Relaxed structures from a DFT study of these cases:
- the reaction O-H* + RuCp2 → O-Ru(C5H5)* + CpH (RuCp2 = bis(cyclopentadienyl)ruthenium) on methylated amorphous SiO2 (a model of SiOCH), with 2.8 Si-CH3 and 1.4 OH per nm²
- bis(cyclopentadienyl)ruthenium adsorbed on methylated amorphous SiO2 (a model of SiOCH), with 2.8 Si-CH3 and 1.4 OH per nm²

They can include metastable forms and reference structures, such as a clean host or a free molecule. Learned potentials proposed many of the starting structures, and made any amorphous part.

A slab (C14H30O56RuSi29), relaxed in r2SCAN+rVV10 with the first 34 atoms held:
130
Lattice="12.0481 0 0 -0.1842 12.0409 0 0 0 32.5" pbc="T T F"
H 6.495 8.504 6
H 1.397 2.37 6.221
H 5.891 4.253 6.189
H 11.44 11.547 6.236
O 0.269 11.59 6.618
O 0.771 2.226 6.933
O 8.161 3.645 7.092
H 10.634 4.226 7.212
Si 6.606 3.958 7.436
Si 6.571 8.685 7.449
Si 0.771 0.764 7.654
O 7.192 10.182 7.744
H 2.94 4.14 7.884
Si 9.444 3.98 8.027
O 5.941 2.668 8.148
O 7.549 7.546 8.092
O 5.076 8.57 8.086
O 2.237 0.405 8.21
O 6.488 5.182 8.481
O 9.145 0.083 8.704
O 11.695 0.874 8.784
O 9.067 5.368 8.81
O 3.884 10.753 8.875
O 9.703 2.679 8.951
Si 7.654 6.183 8.968
Si 7.948 10.878 9
Si 3.326 0.06 9.346
Si 10.2 1.178 9.301
Si 4.285 9.267 9.312
O 8.806 9.659 9.647
O 2.968 8.441 9.835
O 6.863 11.426 10.101
O 5.329 9.28 10.562
O 2.308 11.819 10.685
Si 3.012 4.297 9.332
O 3.004 5.892 9.469
O 4.473 1.165 9.665
Si 5.367 2.517 9.67
O 4.381 3.746 9.989
O 1.801 3.594 10.155
O 7.302 6.472 10.512
Si 2.847 7.023 10.581
O 6.541 2.643 10.805
O 10.323 1.082 10.904
Si 9.199 9.486 11.215
O 1.407 6.791 11.295
O 10.672 10.042 11.488
O 11.731 3.243 11.554
O 4.136 7.03 11.581
Si 1.301 3.31 11.671
O 9.017 7.972 11.722
Si 7.089 11.469 11.715
Si 10.474 2.313 11.946
O 9.05 3.145 11.897
Si 7.67 7.095 11.948
Si 4.968 8.399 11.915
O 7.925 0.852 12.042
Si 7.576 2.416 12.037
Si 2.009 0.296 12.131
O 8.174 10.356 12.101
O 1.98 1.929 12.223
O 0.317 11.842 12.327
O 6.408 7.97 12.518
O 1.68 4.57 12.649
Si 1.15 6.115 12.755
Si 11.446 10.609 12.785
O 5.864 11.271 12.752
O 3.974 9.248 12.86
O 7.986 5.955 13.02
O 0.307 9.357 13.246
O 2.74 11.615 13.259
O 10.784 1.789 13.432
O 11.686 6.13 13.351
O 7.05 2.753 13.534
H 9.223 3.901 13.713
O 1.927 7.156 13.749
O 10.454 11.229 13.926
Si 3.354 10.275 13.952
Si 1.134 8.475 14.327
Si 5.963 11.245 14.417
Si 10.305 0.687 14.526
O 9.182 4.286 14.599
Si 8.489 5.767 14.559
H 7.042 9.11 14.739
H 8.272 10.366 14.721
O 8.734 0.964 14.751
O 6.198 0.728 14.945
Si 7.369 1.851 14.895
Si 11.272 6.508 14.921
O 9.68 6.829 14.929
O 2.266 9.486 14.869
O 4.529 10.702 14.95
H 3.532 1.09 15.149
C 7.269 10.127 15.062
H 1.141 2.325 15.363
H 6.231 5.404 15.428
O 0.031 7.887 15.352
C 7.085 6.018 15.716
H 6.774 7.064 15.681
H 11.362 4.224 15.845
O 10.99 0.919 15.956
C 3.154 1.597 16.02
C 1.883 2.233 16.144
H 0.842 5.1 16.06
C 11.802 5.191 16.084
H 11.925 0.76 16.179
H 7.251 10.151 16.154
C 7.314 2.748 16.492
H 0.191 10.512 16.521
H 6.401 3.333 16.6
H 8.179 3.389 16.642
H 7.351 5.786 16.748
H 11.521 5.461 17.106
C 3.855 1.772 17.249
H 2.732 9.934 17.219
H 7.312 1.985 17.275
C 0.697 10.84 17.416
H 4.84 1.392 17.466
C 1.796 2.802 17.453
Ru 2.039 0.649 17.664
C 2.032 10.513 17.798
H 0.96 3.353 17.852
C 3.02 2.522 18.134
C 0.115 11.626 18.461
H 11.16 12.022 18.467
H 3.266 2.819 19.142
C 2.276 11.096 19.077
C 1.092 11.783 19.487
H 3.197 11.033 19.636
H 1.146 0.286 20.41

A slab (C14H30O56RuSi29), relaxed in r2SCAN+rVV10 with the first 34 atoms held:
130
Lattice="12.0481 0 0 -0.1842 12.0409 0 0 0 32.5" pbc="T T F"
H 6.495 8.504 6
H 1.397 2.37 6.221
H 5.891 4.253 6.189
H 11.44 11.547 6.236
O 0.269 11.59 6.618
O 0.771 2.226 6.933
O 8.161 3.645 7.092
H 10.634 4.226 7.212
Si 6.606 3.958 7.436
Si 6.571 8.685 7.449
Si 0.771 0.764 7.654
O 7.192 10.182 7.744
H 2.94 4.14 7.884
Si 9.444 3.98 8.027
O 5.941 2.668 8.148
O 7.549 7.546 8.092
O 5.076 8.57 8.086
O 2.237 0.405 8.21
O 6.488 5.182 8.481
O 9.145 0.083 8.704
O 11.695 0.874 8.784
O 9.067 5.368 8.81
O 3.884 10.753 8.875
O 9.703 2.679 8.951
Si 7.654 6.183 8.968
Si 7.948 10.878 9
Si 3.326 0.06 9.346
Si 10.2 1.178 9.301
Si 4.285 9.267 9.312
O 8.806 9.659 9.647
O 2.968 8.441 9.835
O 6.863 11.426 10.101
O 5.329 9.28 10.562
O 2.308 11.819 10.685
Si 3.011 4.297 9.332
O 3.01 5.892 9.468
O 4.475 1.163 9.665
Si 5.367 2.516 9.67
O 4.379 3.743 9.991
O 1.797 3.599 10.154
O 7.301 6.473 10.512
Si 2.85 7.023 10.58
O 6.542 2.641 10.804
O 10.321 1.081 10.905
Si 9.202 9.484 11.213
O 1.408 6.791 11.289
O 10.677 10.041 11.48
O 11.728 3.238 11.559
O 4.137 7.03 11.581
Si 1.298 3.312 11.671
O 9.017 7.971 11.723
Si 7.09 11.464 11.714
O 9.049 3.139 11.904
Si 7.668 7.097 11.949
Si 4.966 8.401 11.916
O 7.92 0.848 12.049
Si 10.473 2.306 11.953
Si 7.574 2.413 12.039
Si 2.013 0.298 12.132
O 8.181 10.357 12.1
O 1.982 1.932 12.22
O 0.32 11.845 12.33
O 6.406 7.974 12.519
O 1.674 4.573 12.648
Si 1.147 6.119 12.749
O 5.866 11.254 12.747
Si 11.448 10.609 12.778
O 3.965 9.252 12.853
O 7.978 5.955 13.021
O 0.311 9.357 13.236
O 11.679 6.144 13.334
O 2.744 11.627 13.266
O 10.784 1.781 13.439
O 7.044 2.752 13.534
H 9.213 3.899 13.723
O 1.924 7.155 13.747
Si 3.353 10.279 13.95
O 10.449 11.222 13.918
Si 1.134 8.477 14.32
Si 5.969 11.229 14.412
Si 10.303 0.675 14.53
O 9.164 4.285 14.609
Si 8.481 5.77 14.561
H 7.055 9.099 14.735
H 8.28 10.36 14.72
O 8.736 0.972 14.763
O 6.202 0.714 14.931
Si 7.363 1.847 14.894
Si 11.268 6.515 14.907
O 9.675 6.831 14.922
O 2.263 9.49 14.864
O 4.534 10.689 14.947
C 7.277 10.117 15.059
H 1.338 1.907 15.172
O 0.026 7.893 15.343
H 6.226 5.414 15.438
H 3.886 1.1 15.54
C 7.082 6.027 15.722
H 6.772 7.074 15.688
H 11.375 4.221 15.764
O 10.992 0.883 15.964
H 0.842 5.1 16.039
C 11.801 5.183 16.047
C 1.906 1.996 16.087
H 11.905 0.646 16.2
H 7.256 10.142 16.151
C 3.262 1.59 16.269
C 7.268 2.742 16.491
H 6.346 3.319 16.573
H 0.236 10.377 16.584
H 8.121 3.391 16.662
H 7.352 5.795 16.752
H 11.5 5.412 17.072
H 2.821 9.902 17.199
H 7.25 1.977 17.271
C 1.458 2.612 17.3
H 0.475 3.013 17.48
C 0.75 10.704 17.474
C 3.657 1.964 17.588
Ru 2.003 0.558 17.744
C 2.111 10.432 17.811
H 4.626 1.79 18.03
C 2.546 2.601 18.224
C 0.161 11.432 18.555
H 11.189 11.781 18.599
C 2.361 10.989 19.101
H 2.529 2.996 19.228
H 3.299 10.955 19.633
C 1.158 11.607 19.561
H 1.211 0.078 20.502

A slab (C14H30O56RuSi29), relaxed in r2SCAN+rVV10 with the first 34 atoms held:
130
Lattice="12.0481 0 0 -0.1842 12.0409 0 0 0 32.5" pbc="T T F"
H 6.495 8.504 6
H 1.397 2.37 6.221
H 5.891 4.253 6.189
H 11.44 11.547 6.236
O 0.269 11.59 6.618
O 0.771 2.226 6.933
O 8.161 3.645 7.092
H 10.634 4.226 7.212
Si 6.606 3.958 7.436
Si 6.571 8.685 7.449
Si 0.771 0.764 7.654
O 7.192 10.182 7.744
H 2.94 4.14 7.884
Si 9.444 3.98 8.027
O 5.941 2.668 8.148
O 7.549 7.546 8.092
O 5.076 8.57 8.086
O 2.237 0.405 8.21
O 6.488 5.182 8.481
O 9.145 0.083 8.704
O 11.695 0.874 8.784
O 9.067 5.368 8.81
O 3.884 10.753 8.875
O 9.703 2.679 8.951
Si 7.654 6.183 8.968
Si 7.948 10.878 9
Si 3.326 0.06 9.346
Si 10.2 1.178 9.301
Si 4.285 9.267 9.312
O 8.806 9.659 9.647
O 2.968 8.441 9.835
O 6.863 11.426 10.101
O 5.329 9.28 10.562
O 2.308 11.819 10.685
Si 3.011 4.297 9.331
O 3.01 5.892 9.467
O 4.474 1.163 9.664
Si 5.367 2.516 9.67
O 4.379 3.743 9.991
O 1.797 3.599 10.153
O 7.302 6.472 10.512
Si 2.85 7.022 10.579
O 6.542 2.641 10.803
O 10.32 1.081 10.905
Si 9.201 9.485 11.214
O 1.407 6.79 11.287
O 10.675 10.043 11.484
O 11.727 3.24 11.556
O 4.136 7.03 11.581
Si 1.298 3.312 11.67
O 9.016 7.972 11.723
Si 7.089 11.465 11.714
O 9.047 3.141 11.901
Si 7.669 7.096 11.949
Si 4.966 8.401 11.915
Si 10.471 2.31 11.95
Si 7.572 2.414 12.038
Si 2.012 0.298 12.132
O 7.92 0.849 12.05
O 8.178 10.357 12.1
O 1.98 1.932 12.22
O 0.319 11.844 12.331
O 6.406 7.972 12.519
O 1.674 4.572 12.648
Si 1.146 6.118 12.747
O 5.863 11.255 12.746
Si 11.445 10.612 12.783
O 3.965 9.251 12.853
O 7.981 5.956 13.022
O 0.303 9.359 13.245
O 11.679 6.142 13.333
O 2.742 11.625 13.267
O 10.781 1.787 13.437
O 7.041 2.755 13.532
H 9.211 3.896 13.728
O 1.923 7.156 13.743
O 10.447 11.229 13.921
Si 3.352 10.278 13.95
Si 1.132 8.475 14.323
Si 5.967 11.232 14.41
Si 10.3 0.684 14.53
O 9.159 4.282 14.613
Si 8.481 5.77 14.563
H 7.057 9.103 14.734
H 8.279 10.366 14.719
O 8.733 0.979 14.764
O 6.198 0.717 14.928
Si 7.358 1.852 14.893
Si 11.27 6.509 14.908
O 9.678 6.827 14.926
O 2.264 9.488 14.865
O 4.533 10.689 14.947
C 7.277 10.122 15.058
H 1.362 1.94 15.214
O 0.029 7.885 15.347
H 6.219 5.431 15.433
H 3.881 1.057 15.599
C 7.082 6.033 15.722
H 6.782 7.083 15.695
H 11.38 4.21 15.759
O 10.989 0.9 15.962
H 0.846 5.091 16.035
C 11.805 5.172 16.043
C 1.921 1.998 16.137
H 11.901 0.66 16.203
H 7.256 10.147 16.15
C 3.262 1.55 16.329
C 7.254 2.745 16.49
H 0.182 10.389 16.54
H 6.331 3.32 16.567
H 8.105 3.395 16.668
H 7.347 5.791 16.752
H 11.504 5.399 17.069
H 2.738 9.859 17.225
H 7.232 1.98 17.27
C 1.476 2.607 17.354
C 0.676 10.696 17.449
H 0.504 3.036 17.528
C 3.651 1.891 17.658
Ru 1.956 0.528 17.771
C 2.021 10.394 17.823
H 4.61 1.684 18.108
C 2.551 2.549 18.291
C 0.068 11.422 18.521
H 11.102 11.79 18.538
C 2.243 10.933 19.125
H 2.533 2.929 19.3
C 1.038 11.568 19.557
H 3.163 10.873 19.685
H 1.072 0.029 20.5

A slab (C14H30O56RuSi29), relaxed in r2SCAN+rVV10 with the first 34 atoms held:
130
Lattice="12.0481 0 0 -0.1842 12.0409 0 0 0 32.5" pbc="T T F"
H 6.495 8.504 6
H 1.397 2.37 6.221
H 5.891 4.253 6.189
H 11.44 11.547 6.236
O 0.269 11.59 6.618
O 0.771 2.226 6.933
O 8.161 3.645 7.092
H 10.634 4.226 7.212
Si 6.606 3.958 7.436
Si 6.571 8.685 7.449
Si 0.771 0.764 7.654
O 7.192 10.182 7.744
H 2.94 4.14 7.884
Si 9.444 3.98 8.027
O 5.941 2.668 8.148
O 7.549 7.546 8.092
O 5.076 8.57 8.086
O 2.237 0.405 8.21
O 6.488 5.182 8.481
O 9.145 0.083 8.704
O 11.695 0.874 8.784
O 9.067 5.368 8.81
O 3.884 10.753 8.875
O 9.703 2.679 8.951
Si 7.654 6.183 8.968
Si 7.948 10.878 9
Si 3.326 0.06 9.346
Si 10.2 1.178 9.301
Si 4.285 9.267 9.312
O 8.806 9.659 9.647
O 2.968 8.441 9.835
O 6.863 11.426 10.101
O 5.329 9.28 10.562
O 2.308 11.819 10.685
Si 3.006 4.299 9.33
O 3.001 5.895 9.461
O 4.474 1.165 9.665
Si 5.364 2.52 9.668
O 4.374 3.746 9.989
O 1.792 3.606 10.156
O 7.309 6.473 10.514
Si 2.852 7.021 10.578
O 6.543 2.658 10.794
O 10.329 1.089 10.907
Si 9.207 9.494 11.215
O 1.417 6.789 11.301
O 10.68 10.053 11.491
O 11.735 3.244 11.577
O 4.147 7.021 11.569
Si 1.307 3.311 11.675
O 9.024 7.979 11.722
Si 7.089 11.47 11.713
O 9.05 3.146 11.905
Si 7.68 7.101 11.948
Si 4.972 8.393 11.913
O 7.917 0.86 12.026
Si 10.475 2.314 11.957
Si 7.57 2.423 12.028
Si 2.025 0.292 12.137
O 8.183 10.366 12.1
O 1.99 1.928 12.211
O 0.335 11.838 12.361
O 6.414 7.971 12.516
O 1.694 4.569 12.657
O 5.867 11.262 12.749
Si 1.164 6.116 12.763
Si 11.444 10.612 12.8
O 3.967 9.225 12.86
O 8 5.964 13.022
O 2.773 11.602 13.241
O 0.281 9.347 13.277
O 10.777 1.793 13.45
O 11.702 6.122 13.363
O 7.027 2.762 13.519
H 9.206 3.894 13.718
O 1.935 7.164 13.754
O 10.442 11.238 13.928
Si 3.363 10.263 13.951
Si 1.134 8.475 14.346
Si 5.961 11.246 14.415
Si 10.261 0.688 14.526
O 9.171 4.282 14.604
Si 8.498 5.771 14.562
O 8.681 0.942 14.697
H 7.049 9.125 14.747
H 8.282 10.378 14.722
O 6.155 0.734 14.93
Si 7.332 1.846 14.873
H 1.13 2.449 14.913
Si 11.29 6.49 14.935
O 9.699 6.818 14.941
O 2.26 9.502 14.879
O 4.546 10.66 14.948
C 7.279 10.143 15.065
H 6.229 5.448 15.414
O 0.054 7.86 15.381
C 1.88 2.045 15.578
C 7.095 6.038 15.717
H 6.807 7.091 15.697
H 1.214 11.887 15.657
H 11.383 4.184 15.787
C 2.016 0.674 15.973
O 10.857 0.903 15.998
H 3.115 3.842 16.082
H 0.829 5.068 16.142
C 11.789 5.149 16.087
C 2.935 2.784 16.193
H 7.261 10.172 16.157
H 11.775 1.065 16.266
C 7.308 2.743 16.473
H 8.217 3.316 16.638
H 6.448 3.407 16.553
H 7.352 5.784 16.745
C 3.153 0.57 16.829
C 3.719 1.872 16.965
H 11.43 5.374 17.095
H 7.222 1.986 17.256
H 3.342 11.702 17.272
H 4.59 2.122 17.549
Ru 1.69 1.888 17.748
H 11.001 2.909 17.941
C 11.825 2.571 18.549
H 11.429 0.375 18.717
C 0.005 1.221 18.962
H 0.938 4.443 18.953
C 0.825 3.379 19.085
C 1.193 1.195 19.752
C 1.701 2.528 19.828
H 1.632 0.322 20.209
H 2.591 2.838 20.353

A slab (C14H30O56RuSi29), relaxed in r2SCAN+rVV10 with the first 34 atoms held:
130
Lattice="12.0481 0 0 -0.1842 12.0409 0 0 0 32.5" pbc="T T F"
H 6.495 8.504 6
H 1.397 2.37 6.221
H 5.891 4.253 6.189
H 11.44 11.547 6.236
O 0.269 11.59 6.618
O 0.771 2.226 6.933
O 8.161 3.645 7.092
H 10.634 4.226 7.212
Si 6.606 3.958 7.436
Si 6.571 8.685 7.449
Si 0.771 0.764 7.654
O 7.192 10.182 7.744
H 2.94 4.14 7.884
Si 9.444 3.98 8.027
O 5.941 2.668 8.148
O 7.549 7.546 8.092
O 5.076 8.57 8.086
O 2.237 0.405 8.21
O 6.488 5.182 8.481
O 9.145 0.083 8.704
O 11.695 0.874 8.784
O 9.067 5.368 8.81
O 3.884 10.753 8.875
O 9.703 2.679 8.951
Si 7.654 6.183 8.968
Si 7.948 10.878 9
Si 3.326 0.06 9.346
Si 10.2 1.178 9.301
Si 4.285 9.267 9.312
O 8.806 9.659 9.647
O 2.968 8.441 9.835
O 6.863 11.426 10.101
O 5.329 9.28 10.562
O 2.308 11.819 10.685
Si 3.016 4.297 9.329
O 3.014 5.892 9.466
O 4.472 1.164 9.661
Si 5.366 2.514 9.67
O 4.384 3.746 9.99
O 1.803 3.595 10.146
O 7.307 6.462 10.517
Si 2.849 7.022 10.577
O 6.531 2.625 10.814
O 10.326 1.09 10.903
Si 9.2 9.481 11.214
O 1.405 6.79 11.282
O 11.726 3.267 11.533
O 10.677 10.027 11.487
O 4.134 7.032 11.583
Si 1.298 3.314 11.662
O 9.018 7.968 11.72
Si 7.092 11.469 11.715
Si 10.462 2.343 11.918
O 9.035 3.164 11.854
Si 4.968 8.4 11.917
Si 7.58 2.412 12.036
Si 7.673 7.091 11.953
Si 2.001 0.293 12.132
O 7.938 0.847 12.059
O 8.172 10.35 12.096
O 1.962 1.926 12.211
O 0.311 11.83 12.333
O 6.407 7.964 12.517
O 1.693 4.573 12.636
Si 1.161 6.117 12.745
O 5.861 11.274 12.745
Si 11.428 10.608 12.793
O 3.977 9.25 12.866
O 7.999 5.968 13.042
O 0.261 9.357 13.309
O 2.726 11.612 13.264
O 10.746 1.835 13.408
O 11.701 6.115 13.351
O 7.086 2.754 13.543
O 1.932 7.171 13.73
H 9.211 3.89 13.752
O 10.399 11.245 13.892
Si 3.354 10.278 13.955
Si 1.135 8.471 14.349
Si 5.96 11.25 14.412
Si 10.336 0.717 14.5
O 9.168 4.284 14.633
Si 8.503 5.778 14.581
H 7.046 9.112 14.706
H 8.265 10.38 14.697
O 8.78 0.994 14.842
O 6.226 0.73 14.935
Si 7.388 1.858 14.913
Si 11.307 6.458 14.931
O 2.27 9.489 14.881
O 9.721 6.808 14.954
C 7.266 10.126 15.043
O 4.525 10.718 14.95
O 0.075 7.825 15.386
H 6.23 5.508 15.455
H 11.443 4.135 15.743
C 7.117 6.07 15.749
H 6.862 7.131 15.745
O 11.284 0.978 15.77
H 0.878 5.049 16.08
C 11.835 5.102 16.057
H 10.322 9.786 16.094
H 7.258 10.137 16.136
H 1.516 11.852 16.196
H 11.422 0.3 16.458
C 7.254 2.768 16.499
H 6.361 3.392 16.529
H 8.127 3.379 16.709
H 7.381 5.799 16.772
H 11.494 5.296 17.077
C 10.299 9.887 17.167
H 7.151 2.016 17.285
C 1.48 11.724 17.267
H 9.236 11.838 17.498
H 2.406 9.715 17.561
H 11.31 8.016 17.846
C 9.73 10.971 17.911
H 0.734 1.598 17.963
C 1.959 10.595 17.995
C 10.808 8.936 18.101
C 1.155 0.634 18.207
Ru 11.867 10.82 18.382
C 9.892 10.687 19.301
C 10.556 9.428 19.417
C 1.749 10.847 19.384
C 1.322 0.092 19.516
H 9.564 11.311 20.118
H 2 10.18 20.194
H 10.827 8.939 20.34
H 1.039 0.569 20.441

A slab (C14H30O56RuSi29), relaxed in r2SCAN+rVV10 with the first 34 atoms held:
130
Lattice="12.0481 0 0 -0.1842 12.0409 0 0 0 32.5" pbc="T T F"
H 6.495 8.504 6
H 1.397 2.37 6.221
H 5.891 4.253 6.189
H 11.44 11.547 6.236
O 0.269 11.59 6.618
O 0.771 2.226 6.933
O 8.161 3.645 7.092
H 10.634 4.226 7.212
Si 6.606 3.958 7.436
Si 6.571 8.685 7.449
Si 0.771 0.764 7.654
O 7.192 10.182 7.744
H 2.94 4.14 7.884
Si 9.444 3.98 8.027
O 5.941 2.668 8.148
O 7.549 7.546 8.092
O 5.076 8.57 8.086
O 2.237 0.405 8.21
O 6.488 5.182 8.481
O 9.145 0.083 8.704
O 11.695 0.874 8.784
O 9.067 5.368 8.81
O 3.884 10.753 8.875
O 9.703 2.679 8.951
Si 7.654 6.183 8.968
Si 7.948 10.878 9
Si 3.326 0.06 9.346
Si 10.2 1.178 9.301
Si 4.285 9.267 9.312
O 8.806 9.659 9.647
O 2.968 8.441 9.835
O 6.863 11.426 10.101
O 5.329 9.28 10.562
O 2.308 11.819 10.685
Si 3.008 4.299 9.33
O 3.002 5.894 9.462
O 4.474 1.165 9.665
Si 5.365 2.519 9.669
O 4.376 3.746 9.989
O 1.794 3.605 10.156
O 7.308 6.472 10.514
Si 2.852 7.022 10.579
O 6.542 2.655 10.799
O 10.331 1.088 10.907
Si 9.206 9.49 11.214
O 1.417 6.789 11.302
O 10.682 10.043 11.484
O 11.736 3.246 11.574
O 4.146 7.024 11.571
Si 1.308 3.312 11.675
O 9.022 7.976 11.723
Si 7.091 11.469 11.714
O 9.052 3.145 11.903
Si 7.675 7.099 11.949
Si 4.971 8.396 11.914
O 7.921 0.857 12.028
Si 10.477 2.313 11.955
Si 7.574 2.42 12.031
Si 2.022 0.293 12.136
O 8.183 10.363 12.099
O 1.988 1.928 12.213
O 0.332 11.837 12.353
O 6.412 7.972 12.518
O 1.694 4.569 12.658
Si 1.167 6.118 12.764
Si 11.447 10.607 12.79
O 5.869 11.265 12.751
O 3.969 9.23 12.863
O 7.988 5.962 13.027
O 2.768 11.606 13.243
O 0.29 9.346 13.267
O 10.782 1.79 13.446
O 11.704 6.125 13.363
O 7.04 2.757 13.526
H 9.212 3.899 13.711
O 1.938 7.164 13.758
O 10.44 11.229 13.915
Si 3.362 10.268 13.952
Si 1.136 8.478 14.344
Si 5.961 11.248 14.418
Si 10.276 0.679 14.519
O 9.183 4.286 14.597
Si 8.5 5.771 14.562
O 8.697 0.934 14.707
H 8.275 10.36 14.707
H 7.031 9.118 14.769
O 6.167 0.735 14.937
Si 7.349 1.841 14.879
H 1.185 2.533 14.924
Si 11.286 6.498 14.932
O 9.696 6.827 14.931
O 2.259 9.506 14.88
O 4.541 10.673 14.95
C 7.275 10.14 15.067
O 0.051 7.867 15.376
H 6.254 5.409 15.468
C 1.931 2.153 15.607
H 1.361 11.977 15.642
C 7.113 6.024 15.739
H 6.8 7.07 15.713
H 11.4 4.19 15.773
C 2.118 0.784 15.985
O 10.901 0.877 15.982
C 11.778 5.16 16.091
H 11.812 1.092 16.234
H 3.066 3.996 16.179
H 0.816 5.1 16.179
H 7.274 10.186 16.159
C 2.931 2.928 16.267
C 7.339 2.737 16.479
H 8.249 3.308 16.639
H 6.479 3.4 16.567
H 7.402 5.79 16.764
C 3.232 0.717 16.873
C 3.733 2.04 17.047
H 11.383 5.368 17.089
H 7.257 1.978 17.262
H 3.449 11.86 17.313
H 4.571 2.32 17.665
Ru 1.682 1.957 17.77
H 10.945 2.854 17.897
C 11.766 2.545 18.525
H 11.465 0.333 18.658
C -0.007 1.202 18.931
H 0.784 4.462 18.981
C 0.714 3.392 19.098
C 1.159 1.22 19.754
C 1.605 2.573 19.857
H 1.623 0.363 20.216
H 2.466 2.917 20.408

A slab (C4H20O56Si29), relaxed in r2SCAN+rVV10 with the first 34 atoms held:
109
Lattice="12.0481 0 0 -0.1842 12.0409 0 0 0 32.5" pbc="T T F"
H 6.495 8.504 6
H 1.397 2.37 6.221
H 5.891 4.253 6.189
H 11.44 11.547 6.236
O 0.269 11.59 6.618
O 0.771 2.226 6.933
O 8.161 3.645 7.092
H 10.634 4.226 7.212
Si 6.606 3.958 7.436
Si 6.571 8.685 7.449
Si 0.771 0.764 7.654
O 7.192 10.182 7.744
H 2.94 4.14 7.884
Si 9.444 3.98 8.027
O 5.941 2.668 8.148
O 7.549 7.546 8.092
O 5.076 8.57 8.086
O 2.237 0.405 8.21
O 6.488 5.182 8.481
O 9.145 0.083 8.704
O 11.695 0.874 8.784
O 9.067 5.368 8.81
O 3.884 10.753 8.875
O 9.703 2.679 8.951
Si 7.654 6.183 8.968
Si 7.948 10.878 9
Si 3.326 0.06 9.346
Si 10.2 1.178 9.301
Si 4.285 9.267 9.312
O 8.806 9.659 9.647
O 2.968 8.441 9.835
O 6.863 11.426 10.101
O 5.329 9.28 10.562
O 2.308 11.819 10.685
Si 3.014 4.297 9.332
O 3.009 5.892 9.472
O 4.473 1.164 9.663
Si 5.368 2.515 9.671
O 4.384 3.745 9.99
O 1.801 3.596 10.152
O 7.306 6.465 10.516
Si 2.849 7.024 10.582
O 6.538 2.628 10.811
O 10.325 1.085 10.903
Si 9.202 9.48 11.211
O 1.408 6.795 11.296
O 11.728 3.257 11.548
O 10.684 10.024 11.468
O 4.135 7.033 11.584
Si 1.299 3.316 11.669
O 9.018 7.968 11.72
Si 7.094 11.466 11.715
Si 10.47 2.326 11.933
O 9.044 3.151 11.876
Si 4.967 8.403 11.919
Si 7.579 2.412 12.039
Si 7.672 7.092 11.952
Si 2.007 0.296 12.131
O 7.932 0.846 12.064
O 8.183 10.355 12.096
O 1.967 1.929 12.217
O 0.317 11.831 12.329
O 6.408 7.969 12.517
O 1.689 4.575 12.644
O 5.865 11.261 12.743
Si 1.161 6.121 12.759
Si 11.442 10.596 12.771
O 3.971 9.25 12.867
O 7.997 5.964 13.035
O 0.288 9.348 13.267
O 2.734 11.622 13.265
O 10.767 1.799 13.418
O 11.702 6.127 13.363
O 7.075 2.758 13.541
H 9.215 3.895 13.74
O 1.937 7.17 13.748
O 10.419 11.221 13.884
Si 3.353 10.283 13.957
Si 1.138 8.478 14.343
Si 5.966 11.244 14.41
Si 10.321 0.68 14.499
O 9.17 4.283 14.624
Si 8.501 5.775 14.575
H 7.057 9.11 14.703
H 8.276 10.375 14.728
O 8.783 1.014 14.837
O 6.232 0.725 14.927
Si 7.383 1.865 14.911
Si 11.299 6.488 14.941
O 9.708 6.816 14.95
O 2.256 9.511 14.881
O 4.53 10.716 14.949
C 7.269 10.122 15.05
H 6.233 5.465 15.441
O 0.055 7.868 15.377
C 7.103 6.054 15.732
H 6.819 7.108 15.703
H 11.421 4.182 15.793
O 11.173 0.845 15.866
H 11.9 0.241 16.023
H 0.872 5.083 16.089
C 11.83 5.149 16.082
H 7.235 10.125 16.142
C 7.24 2.77 16.497
H 6.33 3.367 16.536
H 8.097 3.405 16.702
H 7.363 5.811 16.762
H 11.51 5.37 17.103
H 7.169 2.014 17.283
